Relaxed structures from a DFT study of an adatom of S on free-standing monolayer h-BN

They can include metastable forms and reference structures, such as a clean host or a free molecule. Learned potentials proposed many of the starting structures, and made any amorphous part.

A slab (B81N81S, net moment 2 μB), relaxed in HSE06:
163
Lattice="22.4557 0 0 -11.2278 19.4472 0 0 0 16" pbc="T T F"
B 7.477 0.006 0.049
B 9.972 0.006 0.05
N 4.982 1.446 0.049
N 7.477 1.446 0.048
N 9.972 1.446 0.049
B 6.23 2.167 0.049
B 8.725 2.167 0.049
B 11.22 2.167 0.05
N 3.735 3.607 0.05
N 6.23 3.607 0.048
N 8.725 3.607 0.049
B 4.982 4.327 0.049
B 7.477 4.327 0.049
B 9.972 4.327 0.049
N 4.982 5.768 0.049
N 7.477 5.768 0.049
N 9.972 5.768 0.05
B 6.23 6.488 0.049
B 8.725 6.488 0.049
N 6.23 7.929 0.049
N 8.725 7.929 0.049
B 4.982 8.649 0.05
B 7.477 8.649 0.049
N 7.477 10.09 0.05
B 6.23 10.81 0.05
B 8.725 10.81 0.05
N 6.23 12.25 0.05
N 8.725 12.25 0.05
B 7.477 12.971 0.05
N -4.998 18.733 0.05
N -2.503 18.733 0.049
B 2.49 0.008 0.064
B 4.983 0.006 0.051
B 12.467 0.006 0.051
B 14.962 0.006 0.051
B 17.457 0.006 0.052
B 19.952 0.006 0.054
B 22.445 0.007 0.064
N -0.008 1.446 0.062
N 2.487 1.447 0.053
N 12.467 1.446 0.051
N 14.962 1.446 0.052
N 17.457 1.446 0.053
N 19.952 1.446 0.056
B 1.24 2.167 0.057
B 3.735 2.167 0.051
B 13.715 2.167 0.051
B 16.21 2.167 0.053
B 18.705 2.167 0.055
B 21.199 2.167 0.058
N -1.256 3.607 0.057
N 1.24 3.607 0.055
N 11.22 3.607 0.05
N 13.715 3.607 0.052
N 16.21 3.607 0.053
N 18.705 3.607 0.055
B -0.008 4.327 0.056
B 2.487 4.327 0.052
B 12.467 4.327 0.051
B 14.962 4.327 0.053
B 17.457 4.327 0.054
B 19.952 4.328 0.056
N -2.503 5.768 0.055
N -0.008 5.768 0.054
N 2.487 5.768 0.052
N 12.467 5.768 0.051
N 14.962 5.768 0.053
N 17.458 5.768 0.054
B -1.256 6.488 0.054
B 1.24 6.488 0.053
B 3.735 6.488 0.05
B 11.22 6.488 0.051
B 13.715 6.488 0.052
B 16.21 6.488 0.054
B 18.705 6.488 0.055
N -3.751 7.929 0.054
N -1.256 7.929 0.054
N 1.24 7.929 0.052
N 3.735 7.929 0.051
N 11.22 7.929 0.051
N 13.715 7.929 0.052
N 16.21 7.929 0.054
B -2.503 8.649 0.054
B -0.008 8.649 0.053
B 2.487 8.649 0.051
B 9.972 8.649 0.05
B 12.467 8.649 0.052
B 14.962 8.649 0.053
B 17.458 8.649 0.054
N -4.998 10.089 0.054
N -2.503 10.089 0.053
N -0.008 10.089 0.053
N 2.487 10.089 0.051
N 4.982 10.09 0.05
N 9.972 10.089 0.05
N 12.467 10.089 0.052
N 14.962 10.089 0.053
B -3.751 10.81 0.053
B -1.255 10.81 0.053
B 1.24 10.81 0.052
B 3.735 10.81 0.051
B 11.22 10.81 0.051
B 13.715 10.81 0.053
B 16.21 10.81 0.053
N -6.246 12.25 0.053
N -3.751 12.25 0.053
N -1.256 12.25 0.052
N 1.24 12.25 0.052
N 3.735 12.25 0.051
N 11.22 12.25 0.051
N 13.715 12.25 0.053
B -4.998 12.971 0.053
B -2.503 12.971 0.053
B -0.008 12.971 0.052
B 2.487 12.971 0.051
B 4.982 12.971 0.05
B 9.972 12.97 0.05
B 12.467 12.97 0.053
B 14.962 12.97 0.054
N -7.493 14.411 0.055
N -4.998 14.411 0.053
N -2.503 14.411 0.052
N -0.008 14.411 0.051
N 2.487 14.411 0.051
N 4.982 14.411 0.05
N 7.477 14.411 0.05
N 9.972 14.411 0.05
N 12.467 14.411 0.054
B -6.246 15.131 0.054
B -3.751 15.131 0.052
B -1.255 15.131 0.051
B 1.24 15.131 0.051
B 3.735 15.131 0.051
B 6.23 15.131 0.051
B 8.725 15.131 0.051
B 11.22 15.131 0.053
B 13.715 15.13 0.057
N -8.741 16.572 0.062
N -6.246 16.572 0.054
N -3.751 16.572 0.051
N -1.256 16.572 0.051
N 1.24 16.572 0.051
N 3.735 16.572 0.051
N 6.23 16.572 0.051
N 8.725 16.572 0.051
N 11.22 16.571 0.053
B -7.493 17.293 0.057
B -4.998 17.292 0.051
B -2.503 17.292 0.05
B -0.008 17.292 0.051
B 2.487 17.292 0.051
B 4.982 17.292 0.051
B 7.477 17.292 0.052
B 9.972 17.292 0.054
B 12.467 17.289 0.063
N -9.988 18.733 0.077
N -7.493 18.733 0.053
N -0.008 18.733 0.05
N 2.487 18.733 0.051
N 4.982 18.733 0.051
N 7.477 18.733 0.052
N 9.972 18.733 0.054
S -9.925 18.745 3.31

A slab (B81N81S, charge -1, net moment 1 μB), relaxed in HSE06:
163
Lattice="22.4557 0 0 -11.2278 19.4472 0 0 0 16" pbc="T T F"
B -1.247 10.812 6.548
N -1.247 12.252 6.545
B 9.98 0.006 6.633
N 9.98 1.447 6.638
B 8.731 2.167 6.641
B 11.23 2.167 6.642
N 8.732 3.609 6.632
N 11.228 3.609 6.633
B 4.987 4.327 6.65
B 7.483 4.328 6.632
B 9.98 4.329 6.626
B 12.478 4.328 6.634
N -2.495 5.771 6.637
N 0 5.771 6.636
N 2.495 5.77 6.629
N 4.989 5.77 6.62
N 7.485 5.77 6.615
N 9.98 5.77 6.614
N 12.476 5.77 6.618
N 14.971 5.77 6.625
N 17.466 5.77 6.633
B -3.741 6.489 6.618
B -1.247 6.489 6.618
B 1.247 6.489 6.615
B 3.741 6.489 6.611
B 6.236 6.491 6.609
B 8.732 6.492 6.611
B 11.228 6.492 6.613
B 13.724 6.491 6.613
B 16.22 6.489 6.616
N -3.742 7.931 6.585
N -1.247 7.931 6.582
N 1.247 7.931 6.581
N 3.742 7.931 6.585
N 6.237 7.931 6.595
N 8.733 7.932 6.607
N 11.228 7.932 6.609
N 13.723 7.931 6.6
N 16.219 7.931 6.591
B -4.99 8.651 6.579
B -2.495 8.65 6.572
B 0 8.65 6.57
B 2.495 8.651 6.574
B 4.99 8.653 6.586
B 7.485 8.655 6.604
B 9.98 8.656 6.617
B 12.476 8.655 6.608
B 14.971 8.653 6.591
N -4.989 10.091 6.564
N -2.495 10.091 6.552
N 0 10.091 6.55
N 2.495 10.091 6.559
N 4.99 10.092 6.582
N 7.485 10.093 6.614
N 9.98 10.093 6.638
N 12.476 10.093 6.618
N 14.971 10.092 6.587
B -6.238 10.813 6.578
B -3.743 10.812 6.556
B 1.248 10.812 6.553
B 3.743 10.814 6.573
B 6.239 10.817 6.608
B 8.733 10.821 6.649
B 13.722 10.817 6.612
N -6.237 12.252 6.586
N -3.742 12.252 6.556
N 1.247 12.252 6.553
N 3.742 12.252 6.581
N 6.237 12.253 6.63
N 13.724 12.253 6.634
B -7.487 12.976 6.624
B -4.991 12.973 6.578
B -2.495 12.973 6.555
B 0.001 12.973 6.554
B 2.497 12.973 6.575
B 4.992 12.976 6.62
N -4.989 14.412 6.597
N -2.495 14.413 6.569
N 0 14.413 6.567
N 2.495 14.412 6.594
B -6.241 15.134 6.641
B -3.744 15.133 6.593
B -1.247 15.133 6.577
B 1.25 15.133 6.591
B 3.747 15.134 6.638
N -3.743 16.573 6.615
N -1.247 16.573 6.597
N 1.248 16.573 6.614
B -2.497 17.293 6.614
B 0.002 17.293 6.614
N -2.496 18.734 6.631
N 0.001 18.734 6.631
B 4.982 0.003 6.713
B 7.481 0.005 6.652
B 12.479 0.005 6.653
B 14.979 0.003 6.714
N 4.989 1.447 6.704
N 7.484 1.447 6.654
N 12.477 1.447 6.656
N 14.972 1.447 6.707
B 3.735 2.163 6.72
B 6.233 2.166 6.67
B 13.728 2.166 6.672
B 16.225 2.163 6.723
N -1.247 3.612 6.715
N 1.247 3.61 6.704
N 3.741 3.608 6.68
N 6.237 3.608 6.65
N 13.724 3.608 6.653
N 16.22 3.608 6.683
N 18.714 3.61 6.706
B -2.493 4.327 6.687
B -0.001 4.327 6.686
B 2.492 4.327 6.672
B 14.974 4.327 6.654
B 17.469 4.327 6.675
B 11.227 10.821 6.651
N 8.733 12.254 6.698
N 11.228 12.254 6.7
B 7.487 12.982 6.69
B 12.474 12.982 6.693
N -7.483 14.412 6.656
N 4.989 14.412 6.653
N 7.483 14.412 6.744
N 12.478 14.412 6.747
B -8.738 15.136 6.729
B 6.243 15.136 6.726
N -6.238 16.572 6.671
N 3.743 16.573 6.669
B -7.495 17.291 6.736
B -4.995 17.292 6.653
B 2.5 17.292 6.652
B 5 17.291 6.735
N -4.992 18.733 6.671
N 2.497 18.733 6.671
B 2.481 -0.001 6.822
B 17.479 -0.001 6.823
N 2.494 1.448 6.774
N 17.467 1.447 6.775
N 0 1.452 6.812
N 19.961 1.452 6.813
B -1.247 2.164 6.784
B 1.242 2.164 6.765
B 18.719 2.164 6.766
B 9.98 12.988 6.758
N -8.732 16.571 6.775
N 6.237 16.571 6.773
N -7.487 18.733 6.761
N 4.992 18.733 6.761
B 19.974 0.001 6.935
B 22.443 0.001 6.935
N 9.98 14.41 6.871
B 8.732 15.152 6.882
B 11.229 15.152 6.883
B 7.502 17.281 6.914
B 12.458 17.281 6.914
N -9.979 18.733 6.918
N 7.485 18.733 6.918
N 8.72 16.561 7.017
N 11.241 16.561 7.018
N 9.98 18.756 7.04
B 9.98 17.291 7.452
S 9.98 17.496 9.455

A slab (B81N81S, charge +1, net moment 1 μB), relaxed in rev-vdW-DF2:
163
Lattice="22.5838 0 0 -11.2919 19.5581 0 0 0 16" pbc="T T F"
B 10.037 0.001 6.85
N 10.037 1.449 6.845
B 8.784 2.174 6.846
B 11.29 2.174 6.845
N 8.783 3.622 6.84
N 11.292 3.622 6.839
B 7.529 4.347 6.843
B 10.037 4.347 6.836
B 12.545 4.347 6.841
N 5.019 5.796 6.848
N 7.528 5.795 6.837
N 10.037 5.795 6.832
N 12.546 5.795 6.835
N 15.055 5.795 6.847
B 6.274 6.52 6.84
B 8.783 6.519 6.833
B 11.291 6.519 6.832
B 13.8 6.52 6.839
N 3.764 7.968 6.844
N 6.273 7.968 6.837
N 8.782 7.968 6.833
N 11.292 7.967 6.833
N 13.801 7.968 6.837
N 16.31 7.968 6.844
B -5.019 8.693 6.847
B 2.509 8.693 6.847
B 5.019 8.692 6.841
B 7.527 8.691 6.837
B 10.037 8.691 6.836
B 12.547 8.691 6.837
B 15.055 8.692 6.841
N -5.019 10.141 6.846
N -2.51 10.141 6.848
N 0 10.141 6.848
N 2.509 10.141 6.845
N 5.018 10.141 6.843
N 7.528 10.14 6.842
N 10.037 10.14 6.844
N 12.546 10.14 6.844
N 15.056 10.141 6.844
B -6.273 10.865 6.848
B -3.765 10.865 6.848
B -1.255 10.866 6.848
B 1.255 10.865 6.847
B 3.763 10.865 6.846
B 6.273 10.864 6.847
B 13.801 10.864 6.849
N -1.255 12.315 6.848
N 1.255 12.315 6.849
B -0.001 13.039 6.849
B 5.024 0.002 6.892
B 7.529 0.001 6.861
B 12.545 0.001 6.858
B 15.05 0.001 6.888
N 5.02 1.45 6.884
N 7.529 1.449 6.855
N 12.546 1.449 6.853
N 15.054 1.45 6.882
N 2.512 1.451 6.935
N 17.563 1.45 6.935
B 1.265 2.182 6.94
B 3.77 2.177 6.898
B 6.276 2.175 6.864
B 13.798 2.175 6.861
B 16.304 2.177 6.897
B 18.81 2.182 6.943
N -1.255 3.62 6.929
N 1.256 3.624 6.902
N 3.765 3.623 6.878
N 6.274 3.622 6.854
N 13.8 3.622 6.852
N 16.309 3.623 6.877
N 18.818 3.624 6.905
B -2.511 4.349 6.905
B 0.002 4.349 6.904
B 5.022 4.348 6.859
B 15.053 4.348 6.858
B 2.513 4.35 6.88
B 17.561 4.35 6.881
N -2.51 5.794 6.879
N 0 5.794 6.878
N 2.51 5.796 6.863
N 17.564 5.796 6.863
B -3.766 6.52 6.865
B -1.255 6.521 6.872
B 1.256 6.52 6.864
B 3.765 6.52 6.851
B 16.309 6.52 6.851
N -3.764 7.968 6.853
N -1.255 7.967 6.858
N 1.255 7.968 6.853
B -2.509 8.693 6.853
B 0 8.693 6.853
B 8.783 10.862 6.85
B 11.291 10.862 6.851
N -6.274 12.315 6.856
N -3.765 12.315 6.85
N 3.764 12.314 6.852
N 6.273 12.313 6.859
N 8.782 12.312 6.867
N 11.292 12.312 6.87
N 13.801 12.313 6.863
B -7.529 13.037 6.867
B -5.019 13.039 6.857
B -2.509 13.039 6.85
B 2.509 13.039 6.854
B 5.019 13.037 6.863
B 7.526 13.033 6.873
B 10.037 13.032 6.885
B 12.547 13.033 6.878
N -7.53 14.488 6.884
N -5.02 14.488 6.865
N -2.51 14.488 6.853
N 0 14.488 6.852
N 2.51 14.488 6.861
N 5.02 14.488 6.879
N 7.527 14.484 6.898
N 10.037 14.484 6.92
N 12.547 14.485 6.904
B -8.782 15.208 6.91
B -6.273 15.211 6.88
B -3.765 15.212 6.86
B -1.255 15.213 6.852
B 1.255 15.212 6.857
B 3.763 15.211 6.876
B 6.272 15.208 6.904
B 8.78 15.198 6.932
B 11.293 15.198 6.938
N -8.786 16.662 6.94
N -6.275 16.662 6.891
N -3.765 16.661 6.863
N -1.255 16.661 6.853
N 1.255 16.661 6.86
N 3.765 16.661 6.886
N 6.275 16.662 6.934
B -7.525 17.386 6.918
B -5.018 17.386 6.876
B -2.509 17.385 6.856
B -0.001 17.385 6.855
B 2.508 17.386 6.872
B 5.015 17.385 6.913
N -7.526 18.835 6.919
N -5.018 18.834 6.875
N -2.509 18.834 6.854
N 0 18.834 6.853
N 2.508 18.834 6.871
N 5.016 18.835 6.914
B 2.522 0.005 6.954
B 17.552 0.005 6.952
N 0.003 1.454 6.992
N 20.071 1.454 7.001
B -1.254 2.183 6.982
N 8.78 16.654 6.987
N 11.293 16.654 6.998
B -10.032 17.38 6.993
B 7.522 17.379 6.988
N -10.033 18.836 7.018
N 7.523 18.835 7.016
B 0.048 0.032 7.108
B 20.026 0.03 7.108
B 10.036 17.326 7.1
N 10.038 18.83 7.301
S 10.031 18.842 9.168

A slab (B81N81S), relaxed in rev-vdW-DF2:
163
Lattice="22.5838 0 0 -11.2919 19.5581 0 0 0 16" pbc="T T F"
B 5.021 0.001 0.022
B 7.529 0 0.01
B 10.037 0 0.006
B 12.546 0 0.008
B 15.053 0.001 0.018
N 5.02 1.449 0.024
N 7.529 1.449 0.012
N 10.037 1.449 0.01
N 12.546 1.449 0.012
N 15.054 1.449 0.023
B 3.766 2.175 0.036
B 6.275 2.174 0.018
B 8.783 2.173 0.013
B 11.292 2.173 0.013
B 13.8 2.174 0.018
B 16.308 2.175 0.037
N -1.255 3.622 0.045
N 1.256 3.625 0.034
N 3.765 3.623 0.026
N 6.274 3.622 0.019
N 8.783 3.622 0.016
N 11.292 3.622 0.017
N 13.8 3.622 0.021
N 16.309 3.623 0.029
N 18.818 3.625 0.036
B -2.51 4.348 0.035
B 0.001 4.348 0.034
B 2.511 4.348 0.025
B 5.02 4.347 0.02
B 7.529 4.347 0.018
B 10.037 4.346 0.019
B 12.546 4.347 0.021
B 15.055 4.347 0.024
B 17.563 4.348 0.029
N -2.509 5.795 0.023
N 0 5.795 0.021
N 2.51 5.796 0.017
N 5.019 5.796 0.017
N 7.528 5.795 0.019
N 10.037 5.795 0.022
N 12.546 5.795 0.023
N 15.055 5.796 0.023
N 17.564 5.796 0.023
B -3.764 6.52 0.022
B -1.255 6.52 0.02
B 1.255 6.52 0.017
B 3.765 6.52 0.016
B 6.274 6.52 0.018
B 8.783 6.519 0.022
B 11.292 6.519 0.024
B 13.801 6.52 0.024
B 16.31 6.52 0.023
N -3.764 7.968 0.019
N -1.255 7.968 0.016
N 1.255 7.968 0.013
N 3.764 7.969 0.013
N 6.273 7.968 0.017
N 8.783 7.968 0.023
N 11.292 7.968 0.026
N 13.801 7.968 0.025
N 16.31 7.969 0.022
B -5.019 8.693 0.02
B -2.509 8.693 0.017
B 0 8.693 0.013
B 2.51 8.693 0.012
B 5.019 8.692 0.014
B 7.528 8.692 0.02
B 10.037 8.692 0.025
B 12.547 8.692 0.026
B 15.056 8.692 0.024
N -5.018 10.141 0.019
N -2.509 10.141 0.015
N 0 10.141 0.011
N 2.509 10.141 0.009
N 5.018 10.141 0.012
N 7.528 10.141 0.019
N 10.037 10.14 0.027
N 12.547 10.14 0.026
N 15.056 10.141 0.023
B -6.273 10.865 0.02
B -3.764 10.866 0.016
B -1.255 10.866 0.012
B 1.255 10.866 0.009
B 3.764 10.865 0.009
B 6.273 10.865 0.015
B 8.783 10.864 0.025
B 11.292 10.864 0.029
B 13.802 10.865 0.025
N -6.273 12.314 0.018
N -3.764 12.314 0.013
N -1.255 12.314 0.009
N 1.255 12.314 0.006
N 3.764 12.314 0.007
N 6.273 12.313 0.015
N 8.782 12.313 0.03
N 11.292 12.313 0.033
N 13.802 12.313 0.024
B -7.528 13.038 0.021
B -5.018 13.039 0.015
B -2.509 13.039 0.01
B 0 13.039 0.006
B 2.509 13.039 0.005
B 5.018 13.038 0.011
B 7.527 13.036 0.024
B 10.037 13.036 0.041
B 12.547 13.036 0.031
N -7.528 14.487 0.021
N -5.019 14.487 0.012
N -2.509 14.487 0.007
N 0 14.487 0.003
N 2.509 14.488 0.003
N 5.019 14.487 0.012
N 7.527 14.485 0.031
N 12.548 14.485 0.037
B -8.782 15.21 0.034
B -6.273 15.212 0.017
B -3.764 15.212 0.009
B -1.255 15.212 0.004
B 1.255 15.212 0.003
B 3.764 15.212 0.008
B 6.273 15.21 0.027
N -8.783 16.661 0.043
N -6.273 16.661 0.017
N -3.764 16.661 0.007
N -1.255 16.661 0.003
N 1.255 16.661 0.002
N 3.764 16.661 0.009
N 6.273 16.661 0.037
B -7.526 17.385 0.031
B -5.018 17.385 0.011
B -2.509 17.385 0.005
B 0 17.385 0.003
B 2.509 17.385 0.006
B 5.017 17.385 0.024
N -7.525 18.834 0.031
N -5.017 18.834 0.012
N -2.509 18.834 0.006
N 0 18.834 0.004
N 2.508 18.834 0.008
N 5.016 18.834 0.027
B 2.516 0.002 0.061
B 17.558 0.002 0.059
N 0.004 1.456 0.099
N 2.512 1.45 0.058
N 17.563 1.45 0.058
N 20.071 1.456 0.099
B -1.255 2.177 0.087
B 1.26 2.178 0.063
B 18.815 2.178 0.063
N 10.037 14.485 0.061
B 8.78 15.205 0.062
B 11.294 15.205 0.065
N 8.778 16.654 0.097
N 11.296 16.654 0.1
B -10.034 17.383 0.086
B 7.524 17.383 0.082
N -10.029 18.833 0.099
N 7.52 18.833 0.096
B 0.04 0.023 0.217
B 20.034 0.023 0.216
B 10.037 17.339 0.217
N 10.037 18.834 0.311
S 10.036 18.833 2.212

A slab (B81N81S, charge -1, net moment 1 μB), relaxed in rev-vdW-DF2:
163
Lattice="22.5838 0 0 -11.2919 19.5581 0 0 0 16" pbc="T T F"
B -3.761 6.517 6.644
B -1.253 6.517 6.642
B 1.253 6.517 6.642
B 3.761 6.517 6.644
N -3.764 7.968 6.62
N -1.255 7.969 6.608
N 1.255 7.969 6.608
N 3.764 7.968 6.62
N 6.273 7.968 6.643
N 16.311 7.968 6.644
B -5.017 8.692 6.632
B -2.508 8.691 6.608
B 0 8.691 6.599
B 2.508 8.691 6.608
B 5.017 8.692 6.632
N -5.018 10.141 6.636
N -2.509 10.141 6.601
N 0 10.142 6.589
N 2.509 10.141 6.601
N 5.018 10.141 6.636
B -3.764 10.865 6.624
B -1.255 10.865 6.598
B 1.255 10.865 6.598
B 3.764 10.865 6.623
N -3.763 12.314 6.637
N -1.254 12.314 6.608
N 1.254 12.314 6.608
N 3.763 12.314 6.636
B -2.509 13.038 6.629
B 0 13.038 6.615
B 2.509 13.038 6.629
N -2.508 14.486 6.645
N 0 14.486 6.631
N 2.508 14.486 6.644
B -1.255 15.211 6.643
B 1.255 15.211 6.643
N 7.527 1.447 6.686
N 10.037 1.447 6.662
N 12.547 1.447 6.661
N 15.057 1.447 6.685
B 6.265 2.168 6.709
B 8.779 2.17 6.669
B 11.292 2.171 6.66
B 13.805 2.17 6.669
B 16.319 2.168 6.708
N 3.763 3.621 6.735
N 6.272 3.62 6.688
N 8.782 3.62 6.663
N 11.292 3.62 6.658
N 13.802 3.62 6.663
N 16.312 3.62 6.688
N 18.821 3.621 6.735
B -2.504 4.342 6.717
B 0 4.342 6.73
B 2.504 4.342 6.717
B 5.012 4.341 6.692
B 7.523 4.343 6.667
B 10.036 4.344 6.66
B 12.548 4.344 6.66
B 15.06 4.343 6.667
B 17.572 4.341 6.692
N -2.509 5.797 6.66
N 0 5.798 6.663
N 2.509 5.797 6.659
N 5.017 5.794 6.656
N 7.527 5.794 6.656
N 10.037 5.794 6.661
N 12.547 5.794 6.661
N 15.057 5.794 6.656
N 17.566 5.794 6.656
B 6.27 6.517 6.65
B 8.781 6.518 6.661
B 11.292 6.519 6.667
B 13.803 6.518 6.661
B 16.314 6.517 6.65
N 8.782 7.968 6.669
N 11.292 7.968 6.681
N 13.802 7.968 6.669
B 7.527 8.693 6.664
B 10.037 8.694 6.688
B 12.547 8.694 6.688
B 15.057 8.693 6.664
N 7.527 10.141 6.68
N 10.037 10.141 6.713
N 12.547 10.141 6.714
N 15.056 10.141 6.681
B -6.273 10.867 6.668
B 6.273 10.867 6.668
B 8.782 10.869 6.712
B 11.292 10.87 6.733
B 13.801 10.869 6.712
N -6.272 12.314 6.687
N 6.272 12.314 6.687
N 8.782 12.315 6.74
N 13.802 12.315 6.74
B -7.528 13.042 6.727
B -5.019 13.039 6.671
B 5.019 13.039 6.67
B 7.528 13.042 6.726
N -7.526 14.487 6.748
N -5.017 14.486 6.688
N 5.017 14.486 6.687
N 7.526 14.487 6.748
B -6.274 15.214 6.727
B -3.765 15.212 6.672
B 3.765 15.212 6.671
B 6.274 15.214 6.726
N -6.27 16.658 6.742
N -3.762 16.659 6.683
N -1.254 16.659 6.653
N 1.254 16.659 6.653
N 3.762 16.659 6.682
N 6.27 16.658 6.741
B -5.022 17.384 6.714
B -2.511 17.384 6.67
B 0 17.384 6.655
B 2.511 17.384 6.669
B 5.022 17.384 6.714
N -5.018 18.831 6.716
N -2.509 18.832 6.673
N 0 18.832 6.659
N 2.509 18.832 6.672
N 5.018 18.831 6.716
B -3.769 19.555 6.691
B -1.256 19.556 6.664
B 1.256 19.556 6.664
B 3.769 19.555 6.691
N 5.017 1.447 6.754
N 17.566 1.447 6.754
B 3.751 2.165 6.795
B 18.833 2.165 6.795
N -1.255 3.627 6.759
N 1.255 3.627 6.759
N 11.292 12.315 6.768
B 10.038 13.046 6.777
B 12.546 13.046 6.778
N 10.036 14.488 6.821
N 12.547 14.488 6.821
B -8.784 15.22 6.801
B 8.784 15.22 6.8
N -8.779 16.659 6.83
N 8.779 16.659 6.83
B -7.532 17.387 6.796
B 7.532 17.387 6.795
N -7.527 18.831 6.805
N 7.527 18.831 6.805
B -6.283 19.554 6.759
B 6.283 19.554 6.758
N 2.51 1.449 6.888
N 20.074 1.449 6.887
B -1.245 2.17 6.89
B 1.245 2.17 6.89
B 11.292 15.227 6.869
B -10.036 17.404 6.941
B 10.036 17.404 6.941
B -8.8 19.547 6.916
B 8.8 19.547 6.916
N 0 1.473 6.989
N 11.292 16.659 6.953
N -10.024 18.825 7.031
N 10.024 18.825 7.03
B 0 0.011 7.442
S 0 0.369 9.411

A slab (B81N81S, charge -2), relaxed in rev-vdW-DF2:
163
Lattice="22.5838 0 0 -11.2919 19.5581 0 0 0 16" pbc="T T F"
B -1.254 10.866 6.545
B 1.254 10.866 6.545
N -1.254 12.315 6.53
N 1.254 12.315 6.53
B -2.509 13.039 6.541
B 0 13.039 6.527
B 2.509 13.039 6.541
N -2.508 14.487 6.544
N 0 14.487 6.529
N 2.508 14.487 6.544
B -1.255 15.212 6.542
B 1.255 15.212 6.542
N 10.037 1.448 6.636
N 12.547 1.448 6.635
B 11.292 2.17 6.643
N -3.763 7.969 6.614
N -1.254 7.971 6.601
N 1.254 7.971 6.601
N 3.763 7.969 6.615
N 6.272 7.969 6.635
N 16.312 7.969 6.633
B -5.016 8.692 6.613
B -2.507 8.691 6.591
B 0 8.691 6.583
B 2.507 8.691 6.592
B 5.016 8.692 6.614
B 7.525 8.694 6.638
B 15.058 8.694 6.637
N -5.018 10.142 6.591
N -2.509 10.143 6.561
N 0 10.143 6.55
N 2.509 10.143 6.562
N 5.018 10.142 6.591
N 7.527 10.143 6.628
N 15.057 10.143 6.628
B -6.272 10.869 6.607
B -3.763 10.866 6.568
B 3.763 10.866 6.569
B 6.272 10.869 6.607
B 8.782 10.872 6.648
B 13.802 10.872 6.647
N -6.272 12.315 6.604
N -3.763 12.315 6.557
N 3.763 12.315 6.557
N 6.272 12.315 6.604
B -7.528 13.046 6.639
B -5.019 13.041 6.582
B 5.019 13.041 6.582
B 7.528 13.046 6.639
N -5.016 14.487 6.589
N 5.016 14.487 6.588
B -6.275 15.216 6.635
B -3.765 15.213 6.574
B 3.765 15.213 6.573
B 6.275 15.216 6.635
N -3.762 16.659 6.592
N -1.254 16.66 6.559
N 1.254 16.66 6.558
N 3.762 16.659 6.591
B -5.023 17.385 6.64
B -2.511 17.384 6.586
B 0 17.384 6.569
B 2.511 17.384 6.586
B 5.023 17.385 6.638
N -2.509 18.832 6.611
N 0 18.833 6.594
N 2.509 18.832 6.61
B -3.77 19.555 6.65
B -1.257 19.556 6.614
B 1.257 19.556 6.613
B 3.77 19.555 6.649
N 7.527 1.447 6.67
N 15.057 1.447 6.669
N 17.566 1.447 6.749
B 6.261 2.167 6.71
B 8.777 2.17 6.659
B 13.807 2.17 6.658
B 16.323 2.167 6.709
N 6.271 3.621 6.704
N 8.781 3.621 6.668
N 11.292 3.621 6.655
N 13.802 3.621 6.667
N 16.313 3.621 6.702
B -2.498 4.338 6.737
B 0 4.339 6.749
B 2.498 4.338 6.738
B 5.007 4.339 6.712
B 7.521 4.342 6.68
B 10.035 4.344 6.662
B 12.549 4.344 6.661
B 15.063 4.342 6.679
B 17.577 4.339 6.711
N -2.508 5.797 6.673
N 0 5.8 6.675
N 2.508 5.797 6.674
N 5.016 5.795 6.673
N 7.526 5.795 6.667
N 10.037 5.795 6.661
N 12.547 5.795 6.661
N 15.057 5.795 6.666
N 17.567 5.795 6.672
B -3.758 6.516 6.654
B -1.252 6.516 6.65
B 1.252 6.516 6.651
B 3.758 6.516 6.655
B 6.267 6.517 6.659
B 8.779 6.519 6.66
B 11.292 6.52 6.66
B 13.804 6.519 6.659
B 16.316 6.517 6.658
N 8.782 7.969 6.651
N 11.292 7.969 6.657
N 13.802 7.969 6.65
B 10.036 8.696 6.655
B 12.547 8.696 6.655
N 10.037 10.143 6.657
N 12.547 10.143 6.656
B 11.292 10.874 6.667
N 8.782 12.317 6.657
N 11.292 12.317 6.687
N 13.802 12.317 6.657
B 10.038 13.053 6.694
B 12.546 13.053 6.694
N -7.525 14.488 6.656
N 7.525 14.488 6.656
N 10.036 14.49 6.735
N 12.548 14.49 6.735
B -8.785 15.226 6.719
B 8.785 15.226 6.719
N -6.269 16.659 6.661
N 6.269 16.659 6.66
B -7.535 17.389 6.736
B 7.535 17.389 6.735
N -5.018 18.832 6.666
N 5.018 18.832 6.664
B -6.286 19.553 6.73
B 6.286 19.553 6.729
N 5.017 1.447 6.75
B 3.743 2.161 6.807
B 18.841 2.161 6.805
N -1.253 3.626 6.776
N 1.253 3.626 6.777
N 3.761 3.622 6.754
N 18.822 3.622 6.753
B 11.292 15.236 6.79
N -8.779 16.66 6.76
N 8.778 16.66 6.76
N -7.525 18.831 6.767
N 7.525 18.831 6.766
N 2.51 1.449 6.898
N 20.074 1.449 6.897
B -1.231 2.159 6.91
B 1.231 2.159 6.911
N 11.292 16.66 6.885
B -10.038 17.413 6.898
B 10.038 17.413 6.898
B -8.807 19.544 6.905
B 8.807 19.544 6.904
N 0 1.466 7.02
N -10.022 18.825 7.014
N 10.022 18.825 7.014
B 0 -0.002 7.536
S -11.289 19.551 9.473
